Relaxed structures: amorphous SiO2/HfO2 with an oxide layer of 50% Ba and 50% Ho

Each slab has the added oxide between SiO2 below and HfO2 above. Learned potentials melted, quenched and relaxed it. DFT then relaxed only its middle, for up to 12 steps.

A slab (Ba4Hf24Ho4O106Si24), relaxed in r2SCAN:
162
Lattice="10.5 0 0 0 10.5 0 0 0 29" pbc="T T F"
O 4.413 2.258 5.107
O 3.94 5.146 5.157
O 2.058 3.404 5.296
O 4.41 7.723 5.412
O 5.436 10.142 5.499
O 2.868 0.084 5.568
Si 3.628 3.621 5.641
O 1.858 6.798 5.567
O 9.622 7.086 5.615
O 0.536 1.276 5.805
O 7.02 7.79 5.773
Si 4.308 0.776 5.856
Si 3.434 6.524 5.893
O 0.703 9.109 5.986
O 10.113 3.799 6.137
Si 5.616 8.594 6.062
Si 0.883 2.815 6.225
O 7.891 5.193 6.246
Si 0.564 7.515 6.243
Si 1.424 10.497 6.305
Si 8.194 6.815 6.367
Si 8.693 3.921 6.91
O 8.135 2.381 6.958
O 3.928 3.719 7.23
O 4.317 1.161 7.448
O 3.536 6.479 7.503
O 1.507 2.741 7.742
O 5.439 8.671 7.679
O 0.491 7.145 7.84
O 1.609 0.13 7.927
O 8.406 7.182 7.947
O 6.822 0.281 7.976
Si 7.302 1.797 8.242
Si 4.563 2.6 8.185
O 6.127 2.892 8.283
O 8.848 4.271 8.471
Si 1.221 1.483 8.729
O 1.411 5.115 8.788
Si 6.03 9.64 8.83
Si 2.669 6.251 8.9
Si 9.74 7.282 8.886
O 10.176 1.304 9.148
Si 10.353 4.675 9.23
O 2.564 7.932 9.307
O 4.573 9.868 9.642
O 7.919 1.962 9.74
O 4.018 2.782 9.651
O 9.572 8.588 9.787
O 9.919 6.066 9.926
O 6.942 8.938 9.935
O 1.983 1.442 10.144
O 3.485 5.767 10.205
Si 3.494 8.847 10.223
O 10.26 3.543 10.349
Si 9.416 2.085 10.372
Si 3.095 2.365 10.934
Si 8.29 8.582 10.867
O 2.337 3.732 11.442
O 8.081 7.146 11.546
Si 2.986 5.212 11.738
O 3.497 8.624 11.756
O 9.445 1.861 11.928
O 8.514 9.716 11.924
O 3.909 1.631 12.045
O 1.82 6.211 12.318
Ba 9.601 5.216 12.556
O 4.282 5.102 12.655
Ba 5.785 7.233 12.698
Ho 9.557 0.307 13.387
Ho 2.186 8.048 13.534
O 1.378 10.157 13.611
Ba 5.329 2.707 13.697
O 7.298 4.528 13.651
O 7.759 1.042 14.676
O 6.056 9.409 14.727
O 0.185 1.523 14.842
Si 1.573 0.69 14.9
O 6.483 6.689 15.025
O 3.619 7.417 15.024
O 8.781 9.193 15.02
O 2.717 1.912 15.112
Si 7.293 5.306 15.063
O 0.957 7.238 15.189
Si 7.406 10.086 15.285
O 8.908 5.571 15.371
O 1.821 10.136 16.128
Ba 9.042 2.839 16.183
O 6.611 4.358 16.227
Ho 9.469 7.486 16.178
Ho 5.614 8.102 16.42
Hf 2.432 6.891 16.512
Hf 2.567 2.87 16.882
O 7.142 9.983 16.935
O 1.806 4.887 17.018
O 0.902 1.975 17.437
O 7.552 7.191 17.378
O 3.506 8.498 17.485
O 3.645 1.196 17.724
O 4.31 3.523 17.672
O 4.424 6.314 17.661
O 0.686 7.209 17.88
Hf 5.783 4.816 18.042
Hf 2.412 10.139 18.04
O 7.636 1.833 18.134
O 7.75 4.888 18.731
O 0.496 10.143 18.702
Hf 7.37 10.369 18.884
Hf 0.999 5.008 18.966
O 5.924 8.657 19.021
O 2.172 3.355 19.215
O 9.986 3.555 19.237
Hf 7.703 7 19.303
O 8.777 8.828 19.306
Hf 0.562 1.735 19.385
Hf 4.244 2.225 19.398
Hf 4.174 7.591 19.36
Hf 7.933 3.055 19.611
O 5.863 3.459 19.635
Hf 0.362 8.286 19.583
O 2.41 8.71 19.664
O 5.79 0.81 19.875
O 2.443 0.932 19.919
O 2.368 6.096 19.89
O 5.793 6.209 19.865
O 9.667 6.363 19.873
O 9.162 1.069 19.962
O 0.62 2.196 21.538
O 4.121 2.194 21.536
O 7.622 2.194 21.536
O 0.62 7.447 21.546
O 4.12 7.445 21.541
O 7.625 7.443 21.544
O 0.623 4.921 21.738
O 4.121 4.92 21.737
O 7.624 4.918 21.736
O 0.623 10.169 21.735
O 4.123 10.168 21.733
O 7.627 10.167 21.736
Hf 2.373 0.783 22.021
Hf 5.875 0.781 22.02
Hf 9.374 0.783 22.023
Hf 2.372 6.035 22.029
Hf 5.874 6.032 22.027
Hf 9.373 6.035 22.03
Hf 0.622 3.447 23.124
Hf 4.122 3.444 23.122
Hf 7.623 3.444 23.122
Hf 0.623 8.699 23.128
Hf 4.123 8.697 23.125
Hf 7.625 8.697 23.127
O 2.375 2.152 23.492
O 5.873 2.152 23.49
O 9.37 2.151 23.495
O 5.873 4.593 23.55
O 2.378 7.403 23.501
O 5.87 7.404 23.495
O 9.371 7.402 23.504
O 2.372 9.845 23.548
O 5.875 9.845 23.547
O 2.371 4.593 23.552
O 9.373 4.592 23.552
O 9.375 9.844 23.551

A slab (Ba4Hf24Ho4O106Si24), relaxed in r2SCAN:
162
Lattice="10.5 0 0 0 10.5 0 0 0 30" pbc="T T F"
O 0.461 9.756 5.453
O 0.655 1.933 5.558
O 9.621 7.134 5.648
O 3.019 0.403 5.886
O 9.746 4.379 5.952
Si 1.363 0.512 6.062
Si 9.87 8.713 6.146
O 8.379 9.39 6.136
Si 10.28 2.947 6.543
Si 9.252 5.818 6.596
O 5.738 10.232 6.565
Si 4.124 10.233 6.943
O 7.651 5.815 7.001
O 3.642 8.702 7.004
O 8.962 2.128 7.081
O 4.944 6.432 7.079
Si 7.14 9.61 7.193
O 2.16 6.698 7.542
O 0.056 8.493 7.599
O 1.25 0.537 7.679
Si 3.674 7.267 7.714
Si 6.43 6.566 7.794
O 0.745 3.134 7.858
O 6.796 8.162 7.857
O 10.139 5.967 7.952
Si 0.728 7.141 8.195
O 7.773 0.113 8.307
O 4.055 0.388 8.436
Si 8.644 1.46 8.533
Si 0.999 1.764 8.715
O 6.143 5.999 9.315
O 3.961 7.389 9.309
O 10.068 1.305 9.369
O 7.843 2.561 9.438
Si 3.222 0.483 9.828
O 2.18 1.765 9.782
O 1.02 7.38 9.768
O 2.432 9.602 9.922
Si 5.163 6.892 10.243
O 6.021 8.165 10.65
Si 1.519 8.558 10.776
Si 7.685 2.524 11.069
O 4.018 0.787 11.183
O 6.049 2.454 11.303
O 0.334 9.337 11.441
O 4.538 6.26 11.643
O 8.481 1.311 11.677
O 6.305 10.4 11.81
O 2.537 7.964 11.927
Si 5.35 1.159 12.029
O 8.104 3.836 11.98
Si 6.303 8.847 12.069
Ho 10.397 0.698 12.274
O 7.786 8.381 12.496
O 0.128 3.362 12.719
Si 3.771 7.326 12.699
O 5.004 8.39 13.031
Si 9.121 3.725 13.302
Ba 5.346 4.191 13.329
O 2.898 3.697 13.442
O 1.585 1.368 13.456
O 5.2 1.489 13.58
Si 1.486 2.989 13.675
Si 8.392 9.02 13.873
O 9.647 10.029 13.939
O 8.943 5.207 13.966
O 3.338 6.72 14.132
O 8.707 2.62 14.401
O 0.69 6.415 14.354
O 7.111 9.685 14.573
O 8.851 7.748 14.753
Si 9.664 6.324 14.904
Ba 3.4 10.467 14.881
O 1 3.333 15.187
Si 2.004 6.877 15.219
Ho 7.088 1.199 15.416
O 1.82 8.456 15.505
O 6.091 3.162 15.636
Ho 0.102 9.776 16.108
Ba 3.374 3.476 16.275
Ba 6.141 8.102 16.395
O 5.738 5.554 16.491
O 2.242 5.942 16.497
O 9.544 6.202 16.469
O 5.414 0.356 16.566
O 1.562 0.702 16.586
O 8.954 0.804 16.599
Ho 9.969 2.848 16.555
Si 6.628 4.212 16.736
O 8.23 4.175 16.934
O 0.26 4.412 18.198
O 7.404 9.402 18.229
O 6.15 3.864 18.258
O 0.055 9.709 18.299
O 3.548 1.854 18.431
Hf 9.076 5.762 18.409
O 3.503 9.805 18.355
O 7.084 1.535 18.547
O 0.001 1.811 18.517
O 3.562 4.551 18.5
O 7.125 6.666 18.509
O 0.21 7.012 18.539
O 3.73 7.065 18.507
Hf 5.217 0.518 18.585
Hf 1.843 0.513 18.674
Hf 1.903 5.818 18.683
Hf 8.786 0.406 18.773
Hf 5.261 5.692 18.915
O 8.702 4.227 19.764
Hf 7.204 8.262 19.942
Hf 7.006 3.01 19.991
Hf 0.063 3.192 19.986
Hf 3.554 3.171 20.043
Hf 0.115 8.396 20.011
Hf 3.615 8.459 19.964
O 5.445 9.502 19.952
O 1.778 4.341 20.203
O 1.812 9.567 20.172
O 8.88 9.526 20.29
O 1.825 1.789 20.388
O 5.267 1.758 20.393
O 5.312 4.343 20.438
O 1.925 7.031 20.406
O 8.911 6.967 20.352
O 8.809 1.765 20.453
O 5.394 7.047 20.465
O 0.095 2.904 22.104
O 3.592 2.906 22.101
O 7.094 2.907 22.102
O 0.098 8.157 22.098
O 3.596 8.156 22.099
O 7.098 8.157 22.098
O 0.095 0.378 22.298
O 3.595 0.379 22.294
O 7.097 0.381 22.296
O 0.092 5.629 22.298
O 3.596 5.629 22.297
O 7.093 5.629 22.296
Hf 1.844 1.493 22.586
Hf 5.346 1.494 22.583
Hf 8.846 1.494 22.587
Hf 1.844 6.743 22.582
Hf 5.345 6.744 22.583
Hf 8.842 6.743 22.584
Hf 0.093 4.157 23.688
Hf 3.594 4.156 23.686
Hf 7.092 4.157 23.686
Hf 0.095 9.404 23.685
Hf 3.595 9.407 23.684
Hf 7.096 9.408 23.684
O 1.845 0.052 24.111
O 5.344 0.053 24.108
O 8.844 0.053 24.113
O 1.845 2.861 24.058
O 5.344 2.86 24.056
O 8.846 2.862 24.059
O 1.844 5.302 24.109
O 5.344 5.303 24.111
O 8.841 5.303 24.112
O 1.844 8.111 24.053
O 5.347 8.113 24.054
O 8.845 8.112 24.055

A slab (Ba4Hf24Ho4O106Si24), relaxed in r2SCAN:
162
Lattice="10.5 0 0 0 10.5 0 0 0 30" pbc="T T F"
O 3.448 8.718 5.469
O 0.634 7.739 5.624
O 6.03 9.548 5.599
O 8.596 8.468 5.958
O 4.009 0.845 6.066
O 7.993 0.663 6.231
Si 2.166 7.961 6.195
Si 4.506 9.771 6.181
O 9.42 3.087 6.349
O 9.349 5.873 6.441
O 2.666 6.396 6.421
Si 7.485 9.611 6.372
O 3.148 3.468 6.533
Si 9.773 7.464 6.513
O 10.472 0.589 6.615
Si 9.185 1.55 6.909
Si 3.411 1.947 7.128
Si 2.521 4.906 7.129
Si 9.834 4.478 7.154
O 0.948 4.583 7.303
O 1.863 9.152 7.31
Si 1.078 0.036 7.671
O 2.069 1.305 7.786
O 4.611 9.432 7.778
O 7.209 9.273 7.935
O 10.144 7.732 8.09
O 4.399 2.02 8.426
O 8.902 1.745 8.509
O 3.348 5.159 8.487
O 9.188 4.302 8.643
O 6.779 3.34 8.669
Si 5.838 8.989 8.733
O 0.243 10.16 9.011
O 5.655 7.423 9.121
Si 8.302 3.094 9.23
Si 5.555 2.571 9.402
Si 10.386 8.595 9.442
Si 3.621 4.696 9.976
O 1.266 7.952 10.046
O 5.757 9.608 10.204
O 6.393 1.49 10.267
O 2.172 4.13 10.328
O 4.763 3.606 10.368
O 9.217 8.401 10.494
Si 4.832 7.383 10.623
O 4.087 5.968 10.815
O 8.361 3.154 10.859
O 3.63 8.446 10.955
Si 6.339 0.198 11.252
O 2.013 1.696 11.313
Si 2.061 8.339 11.377
Si 1.672 3.268 11.55
O 0.142 3.705 11.821
O 5.81 7.412 11.958
O 1.491 9.748 11.977
Si 9.045 4.007 12.09
O 7.53 10.046 12.079
O 8.524 5.512 12.166
Ho 8.266 7.69 12.243
O 5.21 0.71 12.328
O 1.851 7.241 12.541
Si 1.783 0.707 12.585
O 2.35 3.662 12.943
O 0.676 1.429 13.508
O 3.044 0.49 13.627
O 8.997 3.35 13.61
Si 5.427 7.509 13.62
Si 4.629 0.129 13.705
O 9.943 7.841 13.697
Si 0.852 7.043 13.811
O 4.84 9.034 13.909
Ba 8.845 0.57 14.013
O 0.567 5.478 14.042
Hf 0.663 3.485 14.215
Ba 4.475 3.998 14.178
O 6.924 7.446 14.185
O 4.398 6.532 14.358
O 5.228 0.734 15.065
O 1.551 7.666 15.168
Ba 8.329 5.484 15.448
O 2.309 2.979 15.459
O 8.375 9.074 15.695
O 6.35 3.49 16.048
O 0.052 3.947 16.107
Ho 6.441 9.522 16.103
O 0.047 0.324 16.2
Ba 2.715 0.54 16.392
Ho 10.263 8.57 16.372
O 7.683 1.008 16.472
O 3.668 4.98 16.581
Ho 3.111 7.224 16.585
Si 7.138 2.437 16.97
Hf 1.765 3.934 17.1
O 4.485 8.848 17.209
O 9.641 6.659 17.324
O 1.712 8.824 17.587
O 8.529 2.927 17.733
Hf 9.676 1.072 17.753
O 6.569 5.602 17.802
Hf 5.006 4.268 17.891
O 0.893 2.217 18.095
O 1.658 5.881 18.067
O 6.75 9.385 18.247
O 6.164 2.458 18.307
O 3.322 3.056 18.382
O 9.805 9.638 18.595
Hf 9.964 6.164 19.111
O 3.142 0.248 19.219
O 4.346 5.637 19.208
Hf 4.818 9.365 19.225
Hf 1.518 9.337 19.466
O 8.504 1.045 19.607
Hf 2.099 2.175 19.738
Hf 7.668 2.886 19.728
O 8.639 4.715 19.675
Hf 6.852 6.09 19.676
O 8.477 7.419 19.713
O 3.213 8.058 19.7
Hf 2.582 6.106 19.84
Hf 7.935 9.547 19.757
O 1.254 4.218 20.14
O 5.973 0.246 20.243
O 0.818 0.668 20.241
O 6.126 4.159 20.223
O 0.753 7.461 20.162
O 5.911 7.816 20.216
O 2.052 2.412 21.846
O 7.302 2.402 21.847
O 2.055 5.901 21.841
O 7.304 5.904 21.844
O 2.054 9.403 21.845
O 7.305 9.398 21.846
O 4.777 2.402 22.04
O 10.025 2.407 22.038
O 4.779 5.901 22.037
O 10.028 5.904 22.034
O 4.779 9.401 22.037
O 10.03 9.407 22.04
Hf 0.643 0.657 22.33
Hf 5.893 0.651 22.331
Hf 0.645 4.155 22.328
Hf 5.894 4.153 22.33
Hf 0.645 7.653 22.325
Hf 5.897 7.651 22.33
Hf 3.308 2.403 23.429
Hf 8.559 2.404 23.43
Hf 3.309 5.901 23.426
Hf 8.562 5.902 23.427
Hf 3.31 9.4 23.428
Hf 8.56 9.402 23.429
O 2.016 0.659 23.799
O 7.266 0.652 23.8
O 2.017 4.159 23.803
O 7.268 4.156 23.8
O 2.018 7.652 23.797
O 7.269 7.653 23.804
O 9.71 7.652 23.85
O 4.456 0.65 23.853
O 9.707 0.655 23.855
O 4.459 4.152 23.854
O 9.709 4.154 23.853
O 4.458 7.651 23.854

A slab (Ba4Hf24Ho4O106Si24), relaxed in r2SCAN:
162
Lattice="10.5 0 0 0 10.5 0 0 0 29" pbc="T T F"
O 0.962 0.732 5.115
O 6.463 9.793 5.061
O 8.982 10.395 5.122
O 3.79 0.089 5.343
O 8.366 7.775 5.299
O 9.45 2.54 5.363
O 7.145 3.904 5.442
Si 7.912 9.303 5.64
Si 9.97 1.032 5.722
O 9.337 5.275 5.672
O 4.889 5.607 5.745
O 4.597 8.189 5.789
Si 5.062 9.721 5.899
Si 2.286 0.317 5.979
O 4.737 3.018 5.985
Si 8.681 3.822 6.01
Si 5.747 4.28 6.177
Si 9.066 6.73 6.354
Si 4.341 6.861 6.65
O 0.046 7.358 6.684
O 1.889 9.407 6.69
O 2.49 1.681 6.852
O 2.732 6.909 6.995
Si 3.699 2.698 7.175
Si 1.471 7.931 7.248
O 9.979 0.842 7.338
O 7.829 9.237 7.274
O 5.452 10.163 7.438
O 8.748 3.639 7.63
O 8.011 6.479 7.614
O 3.157 4.156 7.715
O 6.177 4.528 7.728
O 5.326 6.929 7.96
Si 6.609 5.971 8.334
Si 6.807 9.943 8.328
O 4.516 2.015 8.394
O 0.675 4.201 8.354
Si 9.33 0.696 8.794
O 7.677 0.756 8.814
O 1.133 8.112 8.846
Si 9.748 3.612 8.874
Si 2.237 4.363 9.024
O 9.675 9.787 9.509
O 9.765 2.088 9.56
O 6.396 9.22 9.702
O 2.75 5.715 9.793
O 9.021 4.576 9.9
O 6.837 6.197 9.859
Si 4.044 2.187 9.99
O 2.663 3.132 9.993
Si 0.055 8.466 10.012
O 9.681 7.137 10.431
O 4.182 7.882 10.544
O 3.437 0.814 10.662
O 5.269 2.655 10.893
Si 3.617 6.4 11.032
Si 5.49 8.738 10.967
Si 9.328 5.65 11.079
O 0.748 9.013 11.339
Si 6.53 6.213 11.444
O 5.025 5.568 11.492
Ba 7.272 1.493 11.702
O 7.914 5.559 11.939
O 6.42 7.779 11.899
O 5.286 10.065 11.908
O 10.452 4.965 11.963
Si 3.814 0.355 12.186
O 2.788 6.404 12.365
O 2.885 9.629 12.655
Si 1.25 9.62 12.76
O 0.827 0.635 13.136
O 3.884 1.437 13.341
Ho 10.337 2.966 13.52
Ho 0.939 6.226 13.487
Ba 4.005 4.173 13.675
O 9.289 7.064 13.83
O 0.945 8.501 13.882
O 8.55 1.709 13.959
O 1.593 4.182 13.992
O 6.725 5.89 14.245
O 9.041 4.477 14.542
Si 8.333 5.96 14.53
Ho 2.289 0.853 15.121
Ba 6.177 8.512 15.267
O 8.62 9.362 15.285
O 0.333 2.245 15.488
Hf 10.27 8.248 15.538
Hf 9.285 0.725 15.702
O 0.653 6.354 15.669
O 3.424 5.646 15.838
O 0.531 10.104 15.94
Ba 7.101 3.508 15.972
O 3.136 2.642 16.137
Ho 1.444 4.309 16.149
O 8.348 6.489 16.149
O 3.603 9.877 16.054
O 7.229 0.991 16.311
O 5.15 7.804 17.573
O 5.133 4.351 17.67
O 10.254 4.455 17.745
Hf 3.872 6.081 17.651
O 10.222 7.902 17.703
O 9.296 0.93 17.811
Hf 9.235 6.165 17.916
O 4.891 0.924 18.009
Hf 3.674 9.478 17.962
Hf 3.753 2.633 18.053
Hf 7.072 0.863 18.217
O 2.491 4.678 18.26
O 2.593 7.613 18.263
O 7.229 2.907 18.502
O 7.246 9.389 18.648
O 1.862 10.007 18.734
O 1.842 2.305 18.753
O 7.479 6.088 18.911
Hf 0.3 0.894 19.111
Hf 0.936 8.157 19.305
Hf 0.892 4.16 19.415
Hf 6.189 4.346 19.444
Hf 6.172 7.933 19.384
O 4.92 6.112 19.698
O 0.028 6.169 19.684
O 4.713 9.304 19.725
O 10.079 2.681 19.808
O 4.719 2.964 19.803
O 10.105 9.618 19.8
O 8.236 0.9 21.336
O 8.236 4.396 21.336
O 2.986 7.882 21.349
O 8.238 7.894 21.333
O 2.983 0.895 21.35
O 2.984 4.384 21.357
O 0.261 0.896 21.546
O 5.506 0.896 21.534
O 0.262 4.394 21.549
O 5.508 4.394 21.539
O 0.264 7.897 21.541
O 5.51 7.892 21.53
Hf 4.389 2.644 21.836
Hf 9.645 2.646 21.828
Hf 4.391 6.142 21.835
Hf 9.647 6.146 21.824
Hf 4.393 9.643 21.827
Hf 9.648 9.646 21.825
Hf 1.729 0.892 22.937
Hf 6.977 0.897 22.919
Hf 1.727 4.391 22.941
Hf 6.98 4.397 22.921
Hf 1.728 7.892 22.934
Hf 6.979 7.896 22.916
O 3.02 2.637 23.314
O 8.267 2.65 23.293
O 3.019 6.141 23.309
O 8.268 6.15 23.288
O 3.02 9.638 23.298
O 5.829 9.646 23.349
O 8.267 9.647 23.286
O 0.576 2.644 23.365
O 5.828 2.646 23.355
O 0.576 6.147 23.361
O 5.829 6.149 23.355
O 0.577 9.644 23.362

A slab (Ba4Hf24Ho4O106Si24), relaxed in r2SCAN:
162
Lattice="10.5 0 0 0 10.5 0 0 0 30" pbc="T T F"
O 3.967 4.629 5.39
O 3.258 1.998 5.625
O 1.226 3.705 5.681
O 4.621 7.228 5.723
Si 2.859 3.557 5.985
O 6.643 5.344 6.053
Si 5.016 5.669 6.137
O 9.304 4.615 6.433
O 6.356 9.007 6.387
O 3.869 9.921 6.442
O 9.648 1.973 6.453
O 8.404 7.239 6.491
O 8.76 9.915 6.614
Si 10.417 3.417 6.664
Si 4.815 8.59 6.657
Si 8.084 5.656 6.818
Si 3.644 0.997 6.872
Si 7.81 8.662 7.019
Si 8.967 0.831 7.402
O 5.014 1.647 7.461
O 2.965 3.715 7.596
O 4.716 5.544 7.715
O 2.458 1.23 8.014
O 7.546 1.38 7.96
O 0.539 3.223 8.182
O 4.599 8.04 8.186
O 8.011 5.58 8.446
O 2.336 6.853 8.37
Si 2.073 2.758 8.549
Si 6.07 1.26 8.608
Si 3.93 6.607 8.613
O 9.85 0.458 8.697
O 7.625 8.585 8.652
O 5.637 10.237 8.976
O 10.43 6.488 9.17
O 0.984 8.976 9.262
Si 8.885 6.407 9.538
Si 1.274 7.388 9.522
Si 6.541 9.157 9.803
Si 0.311 10.297 9.803
O 6.061 2.206 9.895
O 2.251 3.241 10.062
O 4.023 6.071 10.158
O 1.473 0.774 10.361
O 5.79 8.069 10.607
O 7.385 10.131 10.838
O 8.561 6.862 10.977
O 1.417 7.256 11.093
O 9.964 9.851 11.131
O 4.044 1.22 11.336
Si 5.229 2.35 11.253
O 4.713 3.835 11.312
Si 1.676 3.634 11.533
Si 2.465 0.898 11.638
O 0.132 4.067 11.612
Si 4.058 5.306 11.606
Si 8.574 10.246 11.917
O 2.554 4.838 12.111
O 8.63 1.279 12.423
O 1.957 2.257 12.416
Ho 10.296 7.722 12.444
O 8.209 3.914 12.493
O 2.35 10.045 12.481
O 6.166 2.142 12.581
Si 9.717 4.423 12.936
O 4.758 5.926 12.881
Si 7.701 2.47 13.022
Ba 6.047 7.982 12.963
O 8.533 9.16 13.092
O 9.808 5.927 13.444
Si 2.378 9.349 13.983
O 10.208 3.421 14.116
O 1.132 8.314 14.101
O 3.83 8.697 14.317
Ba 3.857 2.558 14.494
O 7.831 2.482 14.645
O 2.371 0.132 15
Si 9.357 2.747 15.338
O 5.218 0.752 15.459
O 9.878 1.267 15.67
Ba 7.742 10.239 15.814
Ba 4.183 6.443 16.076
Ho 0.67 7.2 16.215
Hf 4.115 9.865 16.182
O 2.38 2.549 16.379
O 9.308 3.678 16.62
O 1.96 5.366 16.712
O 2.345 8.43 16.675
O 9.524 8.504 16.684
O 5.632 8.662 16.657
Ho 1.157 0.842 16.755
Hf 2.526 3.816 17.913
O 4.406 4.751 17.988
O 3.442 10.396 18.018
O 0.535 2.3 18.442
O 7.62 9.856 18.393
O 0.58 10.021 18.437
O 7.459 2.05 18.468
O 7.456 4.585 18.461
O 7.619 7.322 18.522
O 0.588 7.353 18.489
O 4.041 2.408 18.636
Hf 9.108 3.301 18.621
O 4.087 7.676 18.598
Hf 9.316 8.668 18.72
Hf 5.98 8.543 18.758
Hf 2.287 8.704 18.805
Hf 5.822 3.429 18.945
O 2.045 4.867 19.608
O 9.517 4.877 19.814
O 5.628 10.153 19.925
Hf 7.523 0.706 20.022
Hf 3.899 0.924 19.999
Ho 4.029 6.006 20.006
Hf 7.582 5.968 20.017
Hf 0.57 0.903 20.071
Hf 0.582 6.119 20.122
O 9.311 10.148 20.217
O 2.314 10.109 20.279
O 9.236 2.163 20.431
O 5.842 4.794 20.36
O 5.825 2.096 20.526
O 2.227 7.406 20.511
O 5.945 7.372 20.465
O 9.308 7.372 20.483
O 2.246 2.099 20.571
O 0.542 0.975 22.171
O 4.046 0.976 22.176
O 7.543 0.977 22.174
O 0.544 6.225 22.172
O 4.046 6.226 22.174
O 7.539 6.226 22.176
O 0.546 3.501 22.367
O 4.047 3.502 22.367
O 7.541 3.503 22.369
O 0.544 8.752 22.367
O 4.047 8.752 22.368
O 7.542 8.754 22.366
Hf 2.296 2.387 22.654
Hf 5.794 2.385 22.659
Hf 9.293 2.387 22.656
Hf 2.294 7.638 22.653
Hf 5.795 7.635 22.657
Hf 9.293 7.638 22.656
Hf 0.546 4.972 23.755
Hf 4.046 4.972 23.758
Hf 7.543 4.971 23.76
Hf 0.545 10.225 23.756
Hf 4.047 10.222 23.759
Hf 7.545 10.223 23.758
O 2.291 1.018 24.128
O 5.798 1.016 24.134
O 9.296 1.017 24.131
O 2.292 6.266 24.125
O 5.794 6.265 24.132
O 9.296 6.263 24.126
O 2.297 3.824 24.182
O 5.793 3.822 24.189
O 9.294 3.822 24.182
O 2.297 9.076 24.18
O 5.795 9.073 24.185
O 9.293 9.074 24.182

A slab (Ba4Hf24Ho4O106Si24), relaxed in r2SCAN:
162
Lattice="10.5 0 0 0 10.5 0 0 0 30" pbc="T T F"
O 2.502 4.258 5.326
O 5.231 5.897 5.548
O 10.445 3.09 5.744
Si 3.899 4.96 5.975
O 7.493 2.953 6.17
O 7.966 6.501 6.205
Si 1.437 3.488 6.339
O 4.702 3.563 6.303
Si 9.06 3.06 6.685
Si 6.396 6.218 6.692
O 0.376 6.528 6.718
O 3.147 6.063 6.948
O 2.119 2.193 7.003
Si 6.14 3.351 7.052
Si 9.309 6.097 7.088
O 9.16 4.525 7.329
O 5.918 7.503 7.548
O 6.425 4.864 7.629
Si 1.668 5.991 7.638
O 9.197 1.808 7.718
O 1.319 4.409 7.699
O 5.834 2.175 8.122
O 5.696 10.062 8.286
O 3.481 0.656 8.368
O 9.209 6.753 8.536
Si 2.323 1.757 8.555
Si 6.169 8.598 8.707
Si 5.029 0.92 8.786
O 7.749 8.847 8.899
O 0.892 1.212 9.077
O 1.892 6.64 9.118
Si 9.854 1.72 9.2
O 3.043 2.854 9.635
Si 8.978 7.961 9.564
O 10.47 8.593 9.697
O 9.943 3.234 9.869
O 5.345 7.688 9.912
O 5.162 4.521 9.958
O 8.935 0.804 10.1
Si 1.424 7.937 10.098
O 5.107 1.526 10.357
O 2.592 8.977 10.353
Si 4.416 3.143 10.497
Si 5.038 6.109 10.583
O 8.437 7.428 10.992
O 3.492 5.905 11.052
Si -0.001 3.386 11.37
O 1.192 4.459 11.434
O 1.14 7.092 11.484
O 6.207 6.154 11.693
O 0.549 1.92 11.792
Si 2.03 5.789 11.768
Ba 7.591 1.084 11.992
Ho 3.909 9.46 12.007
O 4.461 3.31 12.128
Si 7.425 7.13 12.234
O 9.238 3.763 12.355
O 2.394 0.107 12.938
O 4.052 7.636 12.879
O 6.984 8.511 12.922
Si 1.075 1.057 13.06
O 8.18 6.091 13.276
O 6.834 3.723 13.351
O 2.309 5.7 13.374
O 10.29 0.122 13.509
Si 8.316 4.476 13.52
Si 5.185 3.759 13.561
Si 3.641 6.522 13.916
O 5.031 10.276 13.893
O 1.626 2.111 14.126
O 4.763 5.267 14.073
O 7.955 0.681 14.542
O 4.796 2.682 14.672
Ho 3.418 1.013 14.932
Hf 6.537 9.364 14.903
Si 9.378 10.431 14.862
O 8.936 4.26 14.974
O 8.78 8.983 15.251
O 3.388 7.049 15.375
Ba 1.223 4.256 15.488
O 6.146 7.594 15.731
O 10.286 0.622 16.055
Ba 8.471 6.655 16.28
Ba 7.173 2.398 16.362
Hf 4.825 6.132 16.544
O 2.1 2.156 16.583
O 2.373 10.204 16.68
O 6.107 10.327 16.673
Si 1.208 0.87 16.878
O 6.275 4.796 16.865
O 3.165 5.011 17.018
O 0.723 0.678 18.423
O 8.09 0.652 18.533
O 0.717 5.834 18.517
O 5.106 6.491 18.451
O 8.034 8.579 18.618
Hf 6.4 9.865 18.631
O 0.835 3.431 18.707
O 7.983 3.386 18.733
O 8.074 5.906 18.715
O 0.86 8.741 18.724
O 4.476 8.988 18.662
Hf 2.535 4.605 18.832
Hf 2.632 9.74 18.802
O 4.527 3.628 18.854
Hf 6.298 4.778 19.026
Hf 9.64 9.872 19.128
Hf 9.691 4.675 19.264
O 3.028 0.934 19.748
O 5.996 0.972 19.831
O 2.971 6.143 20.048
Hf 7.948 1.981 20.219
Ho 0.994 7.213 20.244
Hf 4.562 7.458 20.222
Ho 0.989 1.976 20.262
Hf 4.468 2.276 20.319
Hf 7.967 7.261 20.32
O 9.609 0.771 20.537
O 6.229 6.12 20.59
O 6.288 8.713 20.616
O 2.724 3.412 20.731
O 6.292 3.379 20.744
O 9.632 6.039 20.692
O 9.594 8.642 20.735
O 2.801 8.71 20.656
O 9.619 3.33 20.767
O 0.965 2.258 22.413
O 4.462 2.258 22.414
O 7.964 2.261 22.413
O 0.966 7.509 22.416
O 4.463 7.509 22.417
O 7.967 7.51 22.416
O 0.97 4.786 22.61
O 4.469 4.785 22.61
O 7.97 4.787 22.608
O 0.969 10.034 22.61
O 4.468 10.034 22.61
O 7.969 10.036 22.607
Hf 2.719 3.67 22.9
Hf 6.219 3.671 22.897
Hf 9.719 3.672 22.898
Hf 2.718 8.921 22.901
Hf 6.218 8.922 22.899
Hf 9.718 8.922 22.9
Hf 0.969 1.007 23.998
Hf 4.469 1.007 23.998
Hf 7.97 1.008 23.996
Hf 0.971 6.257 24
Hf 4.471 6.255 24
Hf 7.97 6.256 23.999
O 2.715 2.3 24.373
O 6.216 2.301 24.369
O 9.716 2.301 24.369
O 2.721 5.108 24.425
O 6.221 5.11 24.424
O 9.72 5.11 24.423
O 2.716 7.55 24.375
O 6.216 7.551 24.371
O 9.719 7.551 24.373
O 2.719 10.359 24.424
O 6.22 10.36 24.423
O 9.719 10.36 24.423
